Relaxed structures from a DFT study of F on O's site next to Mg on Ga's site in Ga2O3 (C2/m)

They can include metastable forms and reference structures, such as a clean host or a free molecule. Learned potentials proposed many of the starting structures, and made any amorphous part.

A periodic cell (FGa67MgO101, charge +1, net moment 1 μB), relaxed in HSE06:
170
Lattice="-3.3664 -4.563 -11.2802 -1.3865 -12.168 5.6401 -10.8923 6.084 -5.6401" pbc="T T T"
Ga -13.565 1.516 -15.26
O -13.095 -4.564 -13.481
O -13.094 -1.52 -13.483
O -13.094 1.522 -13.49
Ga -10.2 -3.045 -12.93
Ga -10.197 0.003 -12.945
O -9.213 -4.57 -12.625
O -9.216 -1.521 -12.637
Ga -13.447 -6.077 -12.319
Ga -13.433 -3.039 -12.327
Ga -13.427 0.003 -12.33
O -11.545 -6.087 -11.634
O -5.413 -4.571 -11.645
O -11.548 -3.048 -11.635
O -11.536 0.001 -11.645
O -13.619 -7.608 -10.917
O -7.452 -6.097 -10.943
O -13.612 -4.566 -10.918
O -7.468 -3.056 -10.904
O -13.597 -1.52 -10.92
Ga -11.737 -10.659 -10.246
Ga -11.757 -7.609 -10.233
Ga -5.564 -6.095 -10.231
Ga -11.737 -4.556 -10.231
Ga -5.578 -3.056 -10.229
Ga -11.712 -1.522 -10.23
Ga -11.712 1.521 -10.232
O -9.816 -7.614 -9.891
O -3.662 -6.092 -9.902
O -9.807 -4.555 -9.879
O -9.798 -1.534 -9.889
O -9.799 1.513 -9.918
Ga -8.85 -9.15 -9.799
Ga -8.863 -6.081 -9.793
Ga -8.796 -3.041 -9.589
Ga -8.831 -0.007 -9.594
O -12.049 -12.171 -9.077
O -12.066 -9.14 -9.093
O -5.95 -7.614 -9.056
O -12.061 -6.079 -9.086
O -5.933 -4.582 -9.075
O -12.056 -3.043 -9.07
O -5.916 -1.539 -9.06
O -12.043 -0.002 -9.073
O -12.033 3.047 -9.077
F -8.343 -6.075 -7.964
O -8.401 -9.173 -7.935
O -8.368 -12.178 -7.817
O -8.368 -3.046 -7.804
O -8.347 0.01 -7.832
Ga -5.466 -13.688 -7.296
Ga -5.442 -10.649 -7.302
Ga -11.617 -9.117 -7.314
Ga -5.428 -7.602 -7.281
Ga -11.602 -6.101 -7.31
Ga -5.449 -4.559 -7.306
Ga -11.594 -3.047 -7.298
Ga -5.451 -1.523 -7.287
Ga -11.592 -0.003 -7.296
Ga -11.579 3.042 -7.301
O -10.616 -7.617 -7.084
O -4.467 -12.171 -7.016
O -10.583 -10.628 -7.041
O -4.45 -9.131 -7.018
O -4.451 -6.074 -7.018
O -10.588 -4.578 -7.032
O -4.462 -3.045 -7.007
O -10.605 -1.525 -6.997
O -10.602 1.517 -7.004
O -10.6 4.566 -7.011
Ga -8.691 -13.717 -6.678
Ga -2.544 -3.044 -6.689
Ga -8.692 -1.487 -6.671
Ga -8.688 1.534 -6.675
Ga -8.718 -10.739 -6.562
Mg -8.731 -7.594 -6.545
Ga -8.745 -4.444 -6.526
O -6.805 -13.694 -5.992
O -6.809 -10.638 -6.03
O -12.937 -9.13 -6.002
O -6.773 -7.603 -6.004
O -12.934 -6.079 -6.005
O -6.82 -4.565 -6.033
O -6.799 -1.523 -5.992
O -6.793 1.523 -5.999
O -8.85 -9.211 -5.262
O -8.857 -5.985 -5.284
O -2.702 -4.565 -5.283
O -2.701 -1.52 -5.284
O -8.85 0.009 -5.267
O -8.847 3.042 -5.274
O -8.855 -12.202 -5.238
O -8.865 -2.99 -5.226
Ga -6.952 -12.189 -4.564
Ga -6.956 -9.123 -4.605
Ga -13.084 -7.602 -4.599
Ga -6.949 -6.086 -4.616
Ga -6.94 -3.019 -4.576
Ga -6.954 0.012 -4.588
Ga -6.955 3.041 -4.593
O -5.055 -15.221 -4.266
O -5.046 -12.176 -4.276
O -5.044 -9.13 -4.274
O -11.155 -7.599 -4.299
O -5.041 -6.086 -4.276
O -11.191 -4.542 -4.277
O -5.035 -3.04 -4.273
O -11.209 -1.494 -4.253
O -5.041 0 -4.266
O -11.187 1.529 -4.259
Ga -4.068 -13.699 -3.976
Ga -4.064 -10.651 -3.978
Ga -10.194 -9.137 -3.977
Ga -4.055 -7.61 -3.991
Ga -10.199 -6.06 -3.98
Ga -4.051 -4.568 -4.001
Ga -4.045 -1.517 -3.998
Ga -10.194 0.011 -3.972
Ga -10.185 3.043 -3.976
Ga -10.234 -3.014 -3.945
O -7.276 -4.553 -3.453
O -7.274 -10.654 -3.438
O -7.316 -7.597 -3.448
O -7.288 -1.51 -3.429
O -7.288 1.523 -3.426
O -3.593 -13.693 -2.208
O -3.603 -10.651 -2.205
O -9.742 -9.125 -2.203
O -3.599 -7.612 -2.212
O -9.74 -6.073 -2.209
O -3.584 -4.57 -2.229
O -9.736 -3.034 -2.19
O -3.587 -1.521 -2.222
O -3.594 1.515 -2.207
Ga -6.834 -10.646 -1.658
Ga -6.844 -7.599 -1.671
Ga -6.847 -4.559 -1.678
Ga -6.843 -1.521 -1.66
O -5.85 -12.17 -1.367
O -5.854 -9.118 -1.374
O -5.852 -6.076 -1.372
O -11.997 -4.558 -1.373
O -5.847 -3.042 -1.353
Ga -10.075 -7.601 -1.055
Ga -3.928 -6.095 -1.077
Ga -3.911 -3.048 -1.099
Ga -3.922 -0.002 -1.066
Ga -3.933 -12.171 -1.048
Ga -3.94 -9.13 -1.049
Ga -10.084 -4.562 -1.046
O -2.047 -9.124 -0.365
O -8.189 -7.602 -0.371
O -2.049 -6.08 -0.361
O -8.182 -4.559 -0.368
O -2.04 -3.043 -0.363
O -4.085 -4.557 0.318
O -4.098 -10.645 0.362
O -4.104 -7.597 0.368
O -10.248 -6.086 0.356
Ga -2.214 -10.64 1.046
Ga -2.226 -7.595 1.047
Ga -2.195 -4.557 1.042
O -6.428 -9.126 1.377
O -6.448 -6.107 1.362
Ga -5.442 -10.647 1.655
Ga -5.435 -7.616 1.681
O -2.532 -12.168 2.2
O -2.556 -9.116 2.207
O -2.591 -6.057 2.213
Ga -2.084 -12.168 3.978

A periodic cell (FGa67MgO101), relaxed in HSE06:
170
Lattice="-3.3664 -4.563 -11.2802 -1.3865 -12.168 5.6401 -10.8923 6.084 -5.6401" pbc="T T T"
Ga -13.548 1.521 -15.26
O -13.1 -4.566 -13.484
O -13.1 -1.524 -13.484
O -13.096 1.52 -13.484
Ga -10.205 -3.046 -12.933
Ga -10.205 0.001 -12.942
O -9.216 -4.569 -12.631
O -9.223 -1.524 -12.643
Ga -13.449 -6.081 -12.318
Ga -13.446 -3.042 -12.328
Ga -13.438 -0.001 -12.326
O -11.544 -6.084 -11.639
O -5.406 -4.568 -11.646
O -11.553 -3.05 -11.639
O -11.549 -0.009 -11.642
O -13.608 -7.606 -10.916
O -7.451 -6.087 -10.94
O -13.615 -4.565 -10.918
O -7.467 -3.056 -10.905
O -13.605 -1.525 -10.917
Ga -11.71 -10.655 -10.24
Ga -11.732 -7.617 -10.229
Ga -5.553 -6.086 -10.232
Ga -11.738 -4.558 -10.236
Ga -5.571 -3.044 -10.236
Ga -11.712 -1.52 -10.234
Ga -11.71 1.521 -10.234
O -9.803 -7.632 -9.894
O -3.647 -6.082 -9.909
O -9.809 -4.557 -9.887
O -9.796 -1.532 -9.894
O -9.806 1.512 -9.901
Ga -8.874 -6.095 -9.801
Ga -8.789 -9.16 -9.602
Ga -8.798 -3.043 -9.596
Ga -8.809 -0.003 -9.626
O -12.054 -12.173 -9.077
O -12.066 -9.141 -9.088
O -5.911 -7.592 -9.066
O -12.06 -6.078 -9.089
O -5.918 -4.57 -9.078
O -12.053 -3.042 -9.074
O -5.912 -1.529 -9.071
O -12.052 -0.003 -9.075
O -12.043 3.045 -9.074
F -8.335 -6.061 -7.975
O -8.3 -9.194 -7.87
O -8.354 -12.186 -7.843
O -8.371 -3.053 -7.81
O -8.349 0.006 -7.847
Ga -5.457 -13.69 -7.297
Ga -5.461 -10.649 -7.302
Ga -11.592 -9.119 -7.31
Ga -5.45 -7.608 -7.281
Ga -11.61 -6.097 -7.308
Ga -5.441 -4.559 -7.307
Ga -11.591 -3.045 -7.303
Ga -5.448 -1.521 -7.299
Ga -11.596 -0.002 -7.301
Ga -11.584 3.04 -7.3
O -10.639 -7.597 -7.057
O -4.466 -12.171 -7.016
O -10.61 -10.647 -7.015
O -4.461 -9.133 -7.019
O -4.455 -6.078 -7.017
O -10.589 -4.575 -7.037
O -4.457 -3.04 -7.009
O -10.603 -1.523 -7.007
O -10.604 1.516 -7.007
O -10.599 4.562 -7.01
Ga -8.694 -13.687 -6.677
Ga -8.683 -10.64 -6.697
Ga -2.539 -3.043 -6.685
Ga -8.689 -1.491 -6.683
Ga -8.689 1.528 -6.684
Mg -8.709 -7.67 -6.626
Ga -8.741 -4.463 -6.534
O -6.797 -13.704 -6
O -6.785 -10.67 -5.995
O -12.936 -9.13 -6.001
O -6.757 -7.583 -5.975
O -12.941 -6.071 -6
O -6.814 -4.557 -6.036
O -6.797 -1.522 -6.002
O -6.795 1.517 -6
O -8.85 -12.191 -5.274
O -8.85 -6.001 -5.302
O -2.706 -4.564 -5.278
O -2.702 -1.519 -5.278
O -8.851 0.005 -5.274
O -8.848 3.038 -5.273
O -8.838 -9.205 -5.237
O -8.858 -3.001 -5.234
Ga -6.962 -12.167 -4.592
Ga -6.969 -9.124 -4.6
Ga -13.082 -7.608 -4.598
Ga -6.951 -6.097 -4.619
Ga -6.937 -3.03 -4.581
Ga -6.954 0.009 -4.596
Ga -6.961 3.041 -4.592
O -5.043 -15.217 -4.265
O -5.045 -12.178 -4.266
O -5.049 -9.127 -4.262
O -11.162 -7.607 -4.28
O -5.037 -6.079 -4.268
O -11.182 -4.555 -4.281
O -5.031 -3.039 -4.273
O -11.19 -1.51 -4.269
O -5.041 0 -4.262
O -11.186 1.527 -4.269
Ga -4.058 -13.694 -3.976
Ga -4.071 -10.65 -3.977
Ga -10.186 -9.142 -3.98
Ga -4.06 -7.607 -3.982
Ga -10.184 -6.077 -3.997
Ga -4.048 -4.565 -3.984
Ga -4.043 -1.517 -3.987
Ga -10.199 0.007 -3.977
Ga -10.19 3.042 -3.978
Ga -10.222 -3.029 -3.95
O -7.277 -10.655 -3.425
O -7.317 -7.597 -3.436
O -7.271 -4.557 -3.448
O -7.29 -1.513 -3.438
O -7.293 1.518 -3.429
O -3.592 -13.689 -2.203
O -3.603 -10.648 -2.204
O -9.744 -9.128 -2.199
O -3.599 -7.605 -2.206
O -9.739 -6.079 -2.216
O -3.59 -4.565 -2.211
O -9.733 -3.037 -2.193
O -3.592 -1.522 -2.212
O -3.601 1.523 -2.203
Ga -6.832 -10.646 -1.655
Ga -6.841 -7.601 -1.667
Ga -6.833 -4.561 -1.665
Ga -6.845 -1.519 -1.668
O -5.848 -12.171 -1.358
O -5.852 -9.12 -1.366
O -5.847 -6.082 -1.378
O -11.987 -4.562 -1.373
O -5.848 -3.034 -1.363
Ga -10.071 -7.603 -1.055
Ga -3.921 -3.052 -1.065
Ga -3.922 0.004 -1.063
Ga -3.935 -12.168 -1.043
Ga -3.937 -9.124 -1.048
Ga -3.935 -6.086 -1.047
Ga -10.073 -4.567 -1.047
O -2.041 -9.128 -0.368
O -8.187 -7.607 -0.37
O -2.047 -6.084 -0.366
O -8.183 -4.56 -0.373
O -2.039 -3.038 -0.363
O -4.099 -10.643 0.367
O -4.098 -7.607 0.366
O -10.235 -6.086 0.354
O -4.096 -4.558 0.356
Ga -2.208 -10.647 1.045
Ga -2.211 -7.603 1.044
Ga -2.212 -4.558 1.055
O -6.435 -6.097 1.348
O -6.436 -9.129 1.371
Ga -5.444 -10.644 1.66
Ga -5.445 -7.61 1.664
O -2.533 -12.171 2.203
O -2.537 -9.127 2.204
O -2.535 -6.085 2.199
Ga -2.077 -12.169 3.978

A periodic cell (FGa67MgO101, charge +1, net moment 1 μB), relaxed in DD-r2SCAN (26.5% exact exchange):
170
Lattice="-3.3153 -4.5262 -11.2031 -1.3831 -12.0698 5.6015 -10.7797 6.0349 -5.6015" pbc="T T T"
Ga -13.405 1.502 -15.154
O -12.939 -4.528 -13.388
O -12.938 -1.509 -13.391
O -12.938 1.509 -13.397
Ga -10.084 0.003 -12.857
Ga -10.087 -3.021 -12.842
O -9.105 -1.509 -12.553
O -9.102 -4.534 -12.541
Ga -13.296 -6.029 -12.234
Ga -13.282 -3.016 -12.242
Ga -13.276 0.003 -12.245
O -5.339 -4.535 -11.56
O -11.415 -3.024 -11.551
O -11.405 0.001 -11.561
O -11.413 -6.038 -11.55
O -7.366 -6.049 -10.869
O -13.474 -7.547 -10.846
O -13.467 -4.53 -10.847
O -7.382 -3.033 -10.834
O -13.453 -1.508 -10.848
Ga -11.611 -10.575 -10.176
Ga -11.63 -7.547 -10.161
Ga -5.497 -6.047 -10.161
Ga -11.609 -4.519 -10.161
Ga -5.509 -3.032 -10.159
Ga -11.586 -1.509 -10.16
Ga -11.585 1.509 -10.162
O -9.709 -7.55 -9.818
O -3.613 -6.043 -9.83
O -9.7 -4.517 -9.807
O -9.691 -1.522 -9.819
O -9.691 1.501 -9.847
Ga -8.752 -9.077 -9.741
Ga -8.758 -6.031 -9.718
Ga -8.692 -3.015 -9.524
Ga -8.727 -0.007 -9.527
O -11.929 -12.074 -9.014
O -11.945 -9.067 -9.031
O -5.89 -7.553 -8.992
O -11.942 -6.029 -9.022
O -5.872 -4.546 -9.011
O -11.935 -3.017 -9.007
O -5.852 -1.528 -8.998
O -11.922 -0.002 -9.009
O -11.912 3.023 -9.013
O -8.299 -9.098 -7.886
F -8.249 -6.017 -7.901
O -8.268 -12.08 -7.763
O -8.267 -3.023 -7.753
O -8.247 0.008 -7.778
Ga -5.38 -10.565 -7.252
Ga -11.5 -9.045 -7.264
Ga -11.486 -6.052 -7.259
Ga -5.388 -4.522 -7.256
Ga -11.462 3.016 -7.25
Ga -5.406 -13.579 -7.246
Ga -5.365 -7.541 -7.232
Ga -11.478 -3.023 -7.248
Ga -5.391 -1.511 -7.237
Ga -11.474 -0.003 -7.245
O -4.41 -12.074 -6.97
O -10.469 -10.543 -6.998
O -4.393 -9.059 -6.973
O -10.503 -7.555 -7.042
O -4.393 -6.025 -6.972
O -10.475 -4.541 -6.987
O -4.404 -3.02 -6.961
O -10.491 -1.513 -6.952
O -10.487 1.504 -6.958
O -10.486 4.528 -6.965
Ga -8.596 -13.608 -6.631
Ga -2.506 -3.019 -6.642
Ga -8.596 -1.477 -6.624
Ga -8.592 1.521 -6.629
Ga -8.625 -10.655 -6.515
Mg -8.638 -7.529 -6.5
Ga -8.647 -4.413 -6.489
O -6.733 -10.554 -5.986
O -12.801 -9.056 -5.957
O -6.696 -7.542 -5.962
O -12.8 -6.03 -5.959
O -6.742 -4.528 -5.99
O -6.716 1.51 -5.955
O -6.728 -13.584 -5.948
O -6.722 -1.511 -5.948
O -2.669 -1.508 -5.25
O -8.765 -12.106 -5.205
O -8.759 -9.138 -5.231
O -8.766 -5.936 -5.249
O -2.67 -4.528 -5.25
O -8.774 -2.968 -5.196
O -8.759 0.009 -5.234
O -8.757 3.017 -5.241
Ga -6.884 -9.05 -4.575
Ga -12.954 -7.541 -4.567
Ga -6.878 -6.038 -4.585
Ga -6.882 0.011 -4.556
Ga -6.883 3.016 -4.562
Ga -6.88 -12.091 -4.533
Ga -6.87 -2.996 -4.546
O -11.045 -7.538 -4.265
O -5.002 -15.099 -4.233
O -4.993 -12.078 -4.244
O -4.992 -9.057 -4.243
O -4.989 -6.037 -4.244
O -11.08 -4.505 -4.244
O -4.982 -3.017 -4.241
O -11.097 -1.483 -4.221
O -4.989 -0.002 -4.234
O -11.077 1.516 -4.226
Ga -4.006 -7.55 -3.963
Ga -10.091 -6.012 -3.952
Ga -4.002 -4.532 -3.973
Ga -3.996 -1.506 -3.969
Ga -4.018 -13.59 -3.948
Ga -4.013 -10.566 -3.95
Ga -10.087 -9.062 -3.95
Ga -10.124 -2.99 -3.919
Ga -10.086 0.011 -3.944
Ga -10.077 3.018 -3.948
O -7.207 -10.569 -3.415
O -7.248 -7.537 -3.424
O -7.209 -4.517 -3.43
O -7.221 -1.499 -3.405
O -7.221 1.51 -3.402
O -3.547 -13.582 -2.193
O -3.557 -10.564 -2.19
O -9.638 -9.052 -2.189
O -3.553 -7.552 -2.198
O -9.635 -6.025 -2.194
O -3.539 -4.534 -2.214
O -9.63 -3.011 -2.176
O -3.543 -1.509 -2.206
O -3.549 1.501 -2.192
Ga -6.781 -7.538 -1.66
Ga -6.786 -4.523 -1.668
Ga -6.771 -10.56 -1.648
Ga -6.781 -1.509 -1.649
O -5.79 -12.072 -1.36
O -5.795 -9.045 -1.367
O -5.792 -6.027 -1.365
O -11.878 -4.522 -1.366
O -5.788 -3.019 -1.344
Ga -3.887 -6.047 -1.07
Ga -3.871 -3.024 -1.09
Ga -3.882 -0.003 -1.057
Ga -3.892 -12.073 -1.04
Ga -3.9 -9.057 -1.041
Ga -9.976 -7.541 -1.047
Ga -9.985 -4.525 -1.037
O -2.025 -9.05 -0.357
O -8.108 -7.542 -0.365
O -2.026 -6.032 -0.354
O -8.1 -4.523 -0.36
O -2.017 -3.019 -0.356
O -10.155 -6.038 0.35
O -4.049 -4.521 0.312
O -4.063 -10.559 0.357
O -4.069 -7.535 0.361
Ga -2.197 -10.555 1.039
Ga -2.208 -7.533 1.041
Ga -2.179 -4.521 1.036
O -6.373 -9.053 1.371
O -6.393 -6.06 1.356
Ga -5.389 -10.563 1.645
Ga -5.381 -7.556 1.67
O -2.52 -12.07 2.187
O -2.544 -9.043 2.193
O -2.58 -6.008 2.2
Ga -2.076 -12.07 3.952

A periodic cell (FGa67MgO101), relaxed in DD-r2SCAN (26.5% exact exchange):
170
Lattice="-3.3153 -4.5262 -11.2031 -1.3831 -12.0698 5.6015 -10.7797 6.0349 -5.6015" pbc="T T T"
Ga -13.39 1.509 -15.155
O -12.945 -4.529 -13.392
O -12.945 -1.511 -13.392
O -12.942 1.508 -13.392
Ga -10.092 0.001 -12.854
Ga -10.092 -3.021 -12.845
O -9.112 -1.512 -12.56
O -9.106 -4.532 -12.547
Ga -13.3 -6.032 -12.233
Ga -13.297 -3.018 -12.243
Ga -13.288 -0.001 -12.242
O -11.413 -6.035 -11.555
O -5.334 -4.53 -11.562
O -11.422 -3.025 -11.556
O -11.418 -0.008 -11.559
O -7.365 -6.037 -10.865
O -13.464 -7.545 -10.845
O -13.471 -4.528 -10.847
O -7.381 -3.031 -10.835
O -13.461 -1.513 -10.847
Ga -11.584 -10.568 -10.171
Ga -11.605 -7.555 -10.158
Ga -5.486 -6.036 -10.163
Ga -11.611 -4.52 -10.166
Ga -5.503 -3.02 -10.166
Ga -11.587 -1.507 -10.165
Ga -11.585 1.509 -10.165
O -9.696 -7.569 -9.821
O -3.599 -6.032 -9.838
O -9.702 -4.519 -9.816
O -9.689 -1.517 -9.825
O -9.7 1.5 -9.83
Ga -8.769 -6.044 -9.726
Ga -8.705 -0.002 -9.559
Ga -8.686 -9.084 -9.536
Ga -8.694 -3.016 -9.531
O -11.933 -12.074 -9.015
O -11.945 -9.067 -9.025
O -5.851 -7.529 -9.004
O -11.94 -6.028 -9.027
O -5.857 -4.533 -9.014
O -11.933 -3.016 -9.012
O -5.85 -1.516 -9.008
O -11.932 -0.002 -9.013
O -11.923 3.021 -9.011
F -8.24 -6.003 -7.913
O -8.254 -12.087 -7.789
O -8.198 -9.12 -7.817
O -8.271 -3.028 -7.76
O -8.25 0.006 -7.794
Ga -5.404 -10.563 -7.253
Ga -11.475 -9.045 -7.26
Ga -11.495 -6.046 -7.259
Ga -5.381 -4.522 -7.256
Ga -11.475 -3.02 -7.253
Ga -11.479 -0.002 -7.251
Ga -11.468 3.016 -7.25
Ga -5.399 -13.579 -7.248
Ga -5.391 -7.547 -7.233
Ga -5.39 -1.508 -7.249
O -4.41 -12.072 -6.971
O -10.495 -10.562 -6.97
O -4.405 -9.06 -6.974
O -10.526 -7.535 -7.012
O -4.399 -6.03 -6.972
O -10.477 -4.537 -6.993
O -4.401 -3.015 -6.964
O -10.49 -1.51 -6.962
O -10.491 1.505 -6.961
O -10.486 4.526 -6.964
Ga -8.599 -13.576 -6.631
Ga -8.588 -10.553 -6.648
Mg -8.614 -7.606 -6.582
Ga -2.502 -3.018 -6.639
Ga -8.595 -1.48 -6.637
Ga -8.595 1.515 -6.638
Ga -8.644 -4.432 -6.498
O -6.721 -13.593 -5.955
O -12.801 -9.056 -5.956
O -12.807 -6.022 -5.955
O -6.736 -4.521 -5.992
O -6.721 -1.51 -5.958
O -6.719 1.506 -5.956
O -6.708 -10.584 -5.95
O -6.68 -7.521 -5.931
O -8.759 -5.953 -5.269
O -8.76 -12.091 -5.241
O -8.749 -9.132 -5.205
O -2.675 -4.526 -5.245
O -8.768 -2.978 -5.205
O -2.67 -1.506 -5.245
O -8.762 0.005 -5.242
O -8.759 3.014 -5.241
Ga -6.89 -12.069 -4.561
Ga -6.897 -9.051 -4.57
Ga -12.953 -7.545 -4.567
Ga -6.881 -6.048 -4.587
Ga -6.867 -3.006 -4.552
Ga -6.883 0.009 -4.565
Ga -6.89 3.017 -4.561
O -4.991 -15.094 -4.232
O -4.993 -12.08 -4.234
O -4.997 -9.053 -4.231
O -11.054 -7.545 -4.247
O -4.986 -6.029 -4.236
O -11.071 -4.519 -4.249
O -4.98 -3.014 -4.242
O -11.078 -1.498 -4.238
O -4.989 0 -4.23
O -11.077 1.515 -4.236
Ga -4.021 -10.564 -3.95
Ga -10.081 -9.067 -3.952
Ga -4.012 -7.545 -3.955
Ga -10.077 -6.028 -3.969
Ga -3.999 -4.528 -3.956
Ga -3.995 -1.504 -3.959
Ga -10.083 3.018 -3.95
Ga -4.008 -13.584 -3.948
Ga -10.112 -3.005 -3.924
Ga -10.092 0.008 -3.95
O -7.211 -10.569 -3.401
O -7.251 -7.536 -3.412
O -7.205 -4.52 -3.424
O -7.224 -1.501 -3.414
O -7.227 1.506 -3.405
O -3.546 -13.578 -2.188
O -3.558 -10.562 -2.189
O -9.641 -9.054 -2.185
O -3.554 -7.544 -2.191
O -9.636 -6.03 -2.201
O -3.546 -4.528 -2.195
O -9.629 -3.012 -2.179
O -3.548 -1.509 -2.195
O -3.556 1.511 -2.189
Ga -6.779 -7.54 -1.656
Ga -6.772 -4.524 -1.654
Ga -6.784 -1.507 -1.657
Ga -6.77 -10.56 -1.643
O -5.789 -12.072 -1.351
O -5.792 -9.046 -1.36
O -5.788 -6.033 -1.371
O -11.87 -4.524 -1.366
O -5.789 -3.009 -1.355
Ga -3.882 -3.027 -1.056
Ga -3.884 0.005 -1.054
Ga -3.895 -12.069 -1.035
Ga -3.897 -9.05 -1.04
Ga -9.973 -7.541 -1.048
Ga -3.895 -6.037 -1.039
Ga -9.975 -4.529 -1.04
O -2.019 -9.054 -0.362
O -8.107 -7.545 -0.363
O -2.025 -6.034 -0.36
O -8.103 -4.522 -0.366
O -2.018 -3.013 -0.356
O -10.143 -6.036 0.348
O -4.061 -4.52 0.35
O -4.064 -10.556 0.361
O -4.063 -7.545 0.36
Ga -2.191 -10.561 1.038
Ga -2.193 -7.541 1.036
Ga -2.196 -4.521 1.047
O -6.38 -6.047 1.343
O -6.38 -9.054 1.364
Ga -5.391 -10.557 1.649
Ga -5.392 -7.548 1.654
O -2.523 -12.072 2.19
O -2.525 -9.053 2.189
O -2.523 -6.036 2.184
Ga -2.07 -12.07 3.951

A periodic cell (FGa67MgO101), relaxed in r2SCAN:
170
Lattice="-3.3555 -4.5596 -11.2827 -1.3864 -12.1589 5.6413 -10.8701 6.0794 -5.6413" pbc="T T T"
Ga -13.512 1.52 -15.26
O -13.053 -4.563 -13.487
O -13.053 -1.522 -13.486
O -13.05 1.519 -13.487
Ga -10.186 -3.043 -12.939
Ga -10.186 0.002 -12.948
O -9.199 -1.522 -12.651
O -9.193 -4.565 -12.637
Ga -13.419 -6.077 -12.322
Ga -13.415 -3.04 -12.331
Ga -13.407 -0.001 -12.329
O -11.516 -6.08 -11.635
O -5.389 -4.564 -11.642
O -11.524 -3.047 -11.635
O -11.521 -0.008 -11.639
O -13.583 -7.6 -10.925
O -7.436 -6.082 -10.945
O -13.59 -4.561 -10.926
O -7.453 -3.053 -10.915
O -13.579 -1.524 -10.926
Ga -11.686 -10.646 -10.242
Ga -11.708 -7.611 -10.23
Ga -5.541 -6.081 -10.233
Ga -11.714 -4.554 -10.237
Ga -5.558 -3.042 -10.237
Ga -11.689 -1.519 -10.236
Ga -11.686 1.52 -10.236
O -9.784 -7.627 -9.888
O -3.639 -6.077 -9.906
O -9.79 -4.553 -9.881
O -9.776 -1.53 -9.892
O -9.787 1.511 -9.898
Ga -8.851 -6.09 -9.798
Ga -8.764 -9.153 -9.6
Ga -8.773 -3.039 -9.596
Ga -8.785 -0.002 -9.625
O -12.046 -12.163 -9.08
O -12.058 -9.134 -9.09
O -5.916 -7.585 -9.067
O -12.054 -6.073 -9.091
O -5.923 -4.567 -9.078
O -12.046 -3.039 -9.076
O -5.916 -1.528 -9.073
O -12.044 -0.003 -9.078
O -12.036 3.043 -9.076
F -8.307 -6.054 -7.968
O -8.265 -9.183 -7.87
O -8.319 -12.176 -7.844
O -8.335 -3.051 -7.814
O -8.315 0.006 -7.849
Ga -5.45 -13.679 -7.301
Ga -5.455 -10.64 -7.306
Ga -11.573 -9.111 -7.313
Ga -5.441 -7.603 -7.285
Ga -11.592 -6.092 -7.312
Ga -5.432 -4.555 -7.31
Ga -11.572 -3.043 -7.307
Ga -5.441 -1.519 -7.303
Ga -11.577 -0.002 -7.305
Ga -11.566 3.038 -7.304
O -10.614 -7.591 -7.063
O -4.453 -12.161 -7.022
O -10.586 -10.638 -7.022
O -4.448 -9.127 -7.026
O -4.442 -6.074 -7.024
O -10.567 -4.572 -7.044
O -4.444 -3.037 -7.015
O -10.58 -1.522 -7.013
O -10.581 1.515 -7.013
O -10.575 4.559 -7.016
Ga -8.675 -13.676 -6.68
Ga -8.664 -10.63 -6.698
Ga -2.531 -3.04 -6.687
Ga -8.67 -1.491 -6.685
Ga -8.67 1.526 -6.687
Mg -8.688 -7.659 -6.632
Ga -8.721 -4.465 -6.544
O -6.78 -13.693 -5.994
O -6.768 -10.661 -5.991
O -12.907 -9.123 -5.996
O -6.741 -7.577 -5.973
O -12.913 -6.067 -5.995
O -6.796 -4.556 -6.032
O -6.779 -1.521 -5.997
O -6.778 1.517 -5.996
O -8.836 -12.179 -5.282
O -8.835 -6.001 -5.31
O -2.702 -4.56 -5.285
O -2.699 -1.518 -5.284
O -8.836 0.006 -5.281
O -8.834 3.037 -5.281
O -8.824 -9.194 -5.246
O -8.843 -2.998 -5.243
Ga -6.949 -12.158 -4.592
Ga -6.957 -9.117 -4.602
Ga -13.058 -7.601 -4.598
Ga -6.939 -6.092 -4.62
Ga -6.926 -3.028 -4.582
Ga -6.942 0.009 -4.596
Ga -6.948 3.04 -4.593
O -5.035 -15.206 -4.26
O -5.037 -12.169 -4.262
O -5.041 -9.12 -4.259
O -11.144 -7.601 -4.275
O -5.03 -6.074 -4.264
O -11.162 -4.552 -4.277
O -5.024 -3.037 -4.269
O -11.169 -1.509 -4.266
O -5.033 0 -4.257
O -11.167 1.526 -4.264
Ga -4.045 -13.684 -3.974
Ga -4.058 -10.642 -3.976
Ga -10.161 -9.134 -3.979
Ga -4.048 -7.601 -3.981
Ga -10.159 -6.072 -3.995
Ga -4.035 -4.561 -3.982
Ga -4.031 -1.516 -3.985
Ga -10.175 0.008 -3.975
Ga -10.166 3.04 -3.976
Ga -10.197 -3.027 -3.949
O -7.28 -10.647 -3.426
O -7.32 -7.591 -3.438
O -7.274 -4.553 -3.448
O -7.293 -1.511 -3.438
O -7.296 1.517 -3.43
O -3.568 -13.678 -2.203
O -3.579 -10.64 -2.204
O -9.708 -9.121 -2.2
O -3.575 -7.599 -2.207
O -9.704 -6.074 -2.217
O -3.566 -4.561 -2.211
O -9.697 -3.035 -2.194
O -3.569 -1.52 -2.211
O -3.576 1.522 -2.204
Ga -6.824 -10.638 -1.658
Ga -6.833 -7.595 -1.671
Ga -6.826 -4.557 -1.668
Ga -6.838 -1.518 -1.671
O -5.836 -12.161 -1.363
O -5.839 -9.113 -1.372
O -5.835 -6.077 -1.383
O -11.964 -4.557 -1.378
O -5.835 -3.032 -1.366
Ga -10.051 -7.597 -1.056
Ga -3.913 -3.049 -1.065
Ga -3.915 0.005 -1.063
Ga -3.927 -12.158 -1.044
Ga -3.929 -9.117 -1.049
Ga -3.927 -6.081 -1.047
Ga -10.054 -4.563 -1.048
O -2.035 -9.121 -0.362
O -8.169 -7.6 -0.364
O -2.041 -6.079 -0.36
O -8.165 -4.556 -0.366
O -2.033 -3.035 -0.356
O -10.221 -6.081 0.348
O -4.096 -10.634 0.361
O -4.094 -7.601 0.36
O -4.092 -4.554 0.35
Ga -2.207 -10.639 1.047
Ga -2.209 -7.597 1.044
Ga -2.21 -4.554 1.056
O -6.427 -9.122 1.376
O -6.427 -6.092 1.354
Ga -5.43 -10.635 1.663
Ga -5.431 -7.604 1.667
O -2.549 -12.161 2.205
O -2.551 -9.12 2.204
O -2.548 -6.081 2.199
Ga -2.081 -12.16 3.977
